Relaxed structures: I41/a CaMoO4(112) on P63mc MgTe(10-10)

2 cells of CaMoO4(112) on 3 of MgTe(10-10), with [1-10] along [0001]; the film is strained by +1.3% and +0.9% in the plane and −0.6% along its normal. The learned potential PET-MAD placed the film on the substrate, for up to three pairs of terminations. DFT then relaxed up to 6 Å on each side of the interface, with the rest of the substrate held and the rest of the film rigid, and the same atoms of each slab alone.

The interface (24 Ca, 30 Mg, 24 Mo, 96 O and 30 Te atoms), relaxed in r2SCAN+rVV10:
204
Lattice="0 7.4361 0 -13.6631 0 0 0 0 50.4" pbc="T T F"
Te -9.111 4.424 6.525
Te -4.556 4.424 6.525
Te -0.002 4.424 6.525
Mg -13.662 6.939 7.385
Mg -9.107 6.939 7.385
Mg -4.553 6.939 7.385
Mg -11.387 3.749 7.948
Mg -6.833 3.749 7.948
Mg -2.278 3.749 7.948
Te -11.383 0.881 8.083
Te -6.829 0.881 8.083
Te -2.275 0.881 8.083
Te -11.386 4.636 10.653
Te -6.832 4.636 10.653
Te -2.277 4.636 10.653
Mg -11.387 7.42 10.744
Mg -6.833 7.42 10.744
Mg -2.279 7.42 10.744
Te -9.109 0.947 11.998
Te -4.554 0.947 11.998
Te 0 0.947 11.998
Mg -9.109 3.738 11.998
Mg -4.554 3.738 11.998
Mg 0 3.738 11.998
Mg -9.109 0.02 14.627
Mg -4.554 0.02 14.627
Mg 0 0.02 14.627
Te -9.109 4.665 14.627
Te -4.554 4.665 14.627
Te 0 4.665 14.627
Te -11.386 0.947 15.942
Te -6.832 0.947 15.942
Te -2.277 0.947 15.942
Mg -11.386 3.738 15.942
Mg -6.832 3.738 15.942
Mg -2.277 3.738 15.942
Mg -11.386 0.02 18.571
Mg -6.832 0.02 18.571
Mg -2.277 0.02 18.571
Te -11.386 4.665 18.571
Te -6.832 4.665 18.571
Te -2.277 4.665 18.571
Mg -4.572 3.724 19.815
Te -4.543 0.943 19.931
Te -0.006 0.912 19.924
Te -9.112 0.987 19.854
Mg -13.646 3.711 19.869
Mg -9.107 3.786 19.933
Te -4.641 4.731 22.39
Mg -9.154 0.075 22.474
Te -13.639 4.551 22.532
Te -9.162 4.727 22.542
Mg -13.635 7.345 22.534
Mg -4.571 0.09 22.6
Mg -2.381 3.5 23.401
Mg -6.826 3.757 23.813
Te -11.408 0.82 23.942
Te -6.918 0.992 23.867
Te -2.19 0.758 24.021
Mg -11.442 3.633 24.072
O -2.959 3.812 25.238
O -9.88 3.554 25.371
O -6.186 4.016 25.766
O -12.638 3.91 25.897
O -8.234 5.798 26.306
O -1.299 5.575 26.379
O -5.546 6.814 26.588
O -12.433 6.786 26.692
Ca -13.286 1.584 26.824
Mo -6.616 5.409 26.822
Ca -6.439 1.651 26.909
Mo -3.073 3.437 26.919
Mo -13.328 5.265 26.88
Ca -10.088 7.108 26.893
Ca -3.164 7.062 26.889
O -4.131 2.001 27.042
Mo -9.972 3.388 27.087
O -10.992 1.92 27.277
O -1.463 2.949 27.531
O -8.325 2.969 27.619
O -3.756 4.906 27.679
O -10.589 4.951 27.722
O -7.873 0.127 28.211
O -1.082 0.109 28.194
O -6.525 4.918 28.537
O -13.31 4.836 28.611
O -3.87 0.124 29.107
O -10.671 0.093 29.176
O -12.926 1.891 29.263
O -6.063 1.952 29.254
O -3.464 3.054 29.638
O -10.312 3.065 29.659
Mo -11.302 1.589 29.905
Mo -4.456 1.599 29.911
Ca -1.056 3.435 29.918
Ca -7.879 3.464 29.938
Ca -11.329 5.315 29.943
Ca -4.507 5.312 29.903
Mo -7.907 7.19 29.942
Mo -1.087 7.183 29.928
O -2.072 5.717 30.139
O -8.88 5.717 30.163
O -13.143 6.829 30.602
O -6.291 6.842 30.604
O -8.524 1.224 30.738
O -1.725 1.209 30.727
O -12.694 3.817 31.247
O -5.863 3.817 31.247
O -11.326 1.277 31.653
O -4.494 1.277 31.653
O -8.667 3.852 32.185
O -1.836 3.852 32.185
O -10.867 5.676 32.283
O -4.035 5.676 32.283
O -8.293 6.802 32.735
O -1.462 6.802 32.735
Ca -9.281 1.614 32.983
Ca -2.45 1.614 32.983
Mo -12.708 3.473 32.992
Mo -5.876 3.473 32.992
Mo -9.27 5.332 32.974
Mo -2.439 5.332 32.974
Ca -12.698 7.191 32.983
Ca -5.866 7.191 32.983
O -6.848 2 33.233
O -0.017 2 33.233
O -11.106 3.14 33.677
O -4.275 3.14 33.677
O -13.313 4.952 33.785
O -6.481 4.952 33.785
O -10.658 0.099 34.314
O -3.826 0.099 34.314
O -9.289 4.995 34.72
O -2.458 4.995 34.72
O -13.463 0.134 35.252
O -6.631 0.134 35.252
O -8.83 1.958 35.35
O -1.999 1.958 35.35
O -13.089 3.084 35.802
O -6.257 3.084 35.802
Mo -7.234 1.614 36.041
Mo -0.402 1.614 36.041
Ca -10.661 3.473 36.049
Ca -3.83 3.473 36.049
Ca -7.245 5.333 36.05
Ca -0.413 5.333 36.05
Mo -10.671 7.191 36.059
Mo -3.84 7.191 36.059
O -11.643 5.718 36.299
O -4.812 5.718 36.299
O -9.07 6.858 36.743
O -2.239 6.858 36.743
O -11.276 1.233 36.851
O -4.445 1.233 36.851
O -8.621 3.817 37.381
O -1.79 3.817 37.381
O -7.253 1.277 37.787
O -0.421 1.277 37.787
O -11.418 3.884 38.326
O -4.587 3.884 38.326
O -13.656 5.664 38.422
O -6.825 5.664 38.422
O -11.053 6.795 38.917
O -4.221 6.795 38.917
Mo -8.656 3.497 39.116
Mo -1.824 3.497 39.116
Mo -12.056 5.338 39.126
Mo -5.225 5.338 39.126
Ca -8.613 7.244 39.138
Ca -1.781 7.244 39.138
Ca -12.056 1.608 39.153
Ca -5.224 1.608 39.153
O -9.652 2.051 39.372
O -2.82 2.051 39.372
O -7.058 3.119 39.795
O -0.226 3.119 39.795
O -9.227 4.995 39.894
O -2.396 4.995 39.894
O -13.418 0.053 40.464
O -6.587 0.053 40.464
O -12.064 4.935 40.859
O -5.232 4.935 40.859
O -9.361 0.228 41.433
O -2.529 0.228 41.433
O -11.651 2.131 41.516
O -4.819 2.131 41.516
O -9.064 3.239 42.038
O -2.232 3.239 42.038
Ca -9.924 5.523 42.035
Ca -3.092 5.523 42.035
Ca -13.578 3.407 42.076
Ca -6.747 3.407 42.076
Mo -10.044 1.72 42.207
Mo -3.212 1.72 42.207
Mo -13.413 7.154 42.231
Mo -6.581 7.154 42.231
O -7.586 5.694 42.593
O -0.754 5.694 42.593
O -11.794 6.781 42.799
O -4.963 6.781 42.799
O -7.12 1.2 43.006
O -0.289 1.2 43.006
O -10.238 1.5 43.87
O -3.407 1.5 43.87

The strained slab of I41/a CaMoO4(112) alone (24 Ca, 24 Mo and 96 O atoms), relaxed in r2SCAN+rVV10:
144
Lattice="0 7.4361 0 -13.6631 0 0 0 0 32" pbc="T T F"
O -9.728 3.597 6.659
O -2.896 3.597 6.659
O -12.836 3.921 7.521
O -6.005 3.921 7.521
O -8.182 5.752 7.733
O -1.35 5.752 7.733
O -12.386 6.848 7.939
O -5.554 6.849 7.938
Mo -9.92 3.392 8.326
Mo -3.088 3.392 8.326
Mo -13.393 5.39 8.303
Mo -6.562 5.39 8.303
Ca -13.219 1.704 8.44
Ca -6.387 1.705 8.44
O -10.904 1.875 8.503
O -4.073 1.875 8.502
Ca -10.047 7.027 8.472
Ca -3.215 7.027 8.472
O -8.311 2.975 9.011
O -1.479 2.975 9.011
O -10.597 4.889 9.1
O -3.765 4.889 9.1
O -7.887 0.163 9.662
O -1.055 0.163 9.662
O -13.383 5.052 10.069
O -6.551 5.052 10.069
O -10.723 0.104 10.624
O -3.891 0.104 10.624
O -12.898 1.982 10.723
O -6.067 1.982 10.723
O -10.304 3.051 11.139
O -3.473 3.051 11.139
Mo -11.297 1.604 11.398
Mo -4.465 1.604 11.398
Ca -7.904 3.491 11.368
Ca -1.073 3.491 11.368
Ca -11.346 5.299 11.381
Ca -4.515 5.299 11.381
Mo -7.898 7.197 11.395
Mo -1.067 7.197 11.395
O -8.901 5.743 11.61
O -2.07 5.742 11.61
O -13.126 6.884 12.097
O -6.295 6.884 12.097
O -8.546 1.215 12.192
O -1.714 1.215 12.192
O -12.706 3.832 12.729
O -5.875 3.832 12.729
O -11.337 1.292 13.136
O -4.506 1.292 13.136
O -8.679 3.867 13.667
O -1.847 3.867 13.667
O -10.879 5.691 13.765
O -4.047 5.691 13.765
O -8.305 6.817 14.217
O -1.474 6.817 14.217
Ca -9.293 1.63 14.465
Ca -2.462 1.63 14.465
Mo -12.72 3.488 14.474
Mo -5.888 3.488 14.474
Mo -9.282 5.347 14.456
Mo -2.45 5.347 14.456
Ca -12.71 7.206 14.465
Ca -5.878 7.206 14.465
O -6.86 2.015 14.715
O -0.029 2.015 14.715
O -11.118 3.155 15.159
O -4.287 3.155 15.159
O -13.325 4.967 15.267
O -6.493 4.967 15.267
O -10.67 0.114 15.796
O -3.838 0.114 15.796
O -9.301 5.01 16.202
O -2.47 5.01 16.202
O -13.474 0.149 16.734
O -6.643 0.149 16.734
O -8.842 1.973 16.832
O -2.011 1.973 16.832
O -13.101 3.099 17.284
O -6.269 3.099 17.284
Mo -7.246 1.629 17.523
Mo -0.414 1.629 17.523
Ca -10.673 3.488 17.532
Ca -3.841 3.488 17.532
Ca -7.257 5.348 17.532
Ca -0.425 5.348 17.532
Mo -10.683 7.206 17.541
Mo -3.852 7.206 17.541
O -11.655 5.733 17.781
O -4.824 5.733 17.781
O -9.082 6.873 18.226
O -2.25 6.873 18.226
O -11.288 1.248 18.333
O -4.457 1.248 18.333
O -8.633 3.832 18.863
O -1.802 3.832 18.863
O -7.265 1.292 19.269
O -0.433 1.292 19.269
O -11.43 3.899 19.808
O -4.599 3.899 19.808
O -6.837 5.679 19.904
O -0.005 5.679 19.904
O -11.065 6.81 20.4
O -4.233 6.81 20.4
Ca -12.068 1.623 20.635
Ca -5.236 1.623 20.635
Mo -8.668 3.512 20.598
Mo -1.836 3.512 20.598
Mo -12.068 5.354 20.608
Mo -5.237 5.354 20.608
Ca -8.624 7.26 20.62
Ca -1.793 7.26 20.62
O -9.664 2.067 20.854
O -2.832 2.067 20.854
O -7.07 3.134 21.278
O -0.238 3.134 21.278
O -9.239 5.01 21.376
O -2.407 5.01 21.376
O -13.43 0.068 21.946
O -6.598 0.068 21.946
O -12.075 4.95 22.342
O -5.244 4.95 22.342
O -9.373 0.243 22.915
O -2.541 0.243 22.915
O -11.663 2.146 22.998
O -4.831 2.146 22.998
O -9.076 3.254 23.52
O -2.244 3.254 23.52
Ca -9.936 5.538 23.518
Ca -3.104 5.538 23.518
Ca -13.59 3.422 23.558
Ca -6.758 3.422 23.558
Mo -10.056 1.735 23.689
Mo -3.224 1.735 23.689
Mo -13.425 7.169 23.714
Mo -6.593 7.169 23.714
O -7.598 5.709 24.075
O -0.766 5.709 24.075
O -11.806 6.796 24.281
O -4.974 6.796 24.281
O -7.132 1.215 24.488
O -0.301 1.215 24.488
O -10.25 1.516 25.353
O -3.418 1.516 25.353
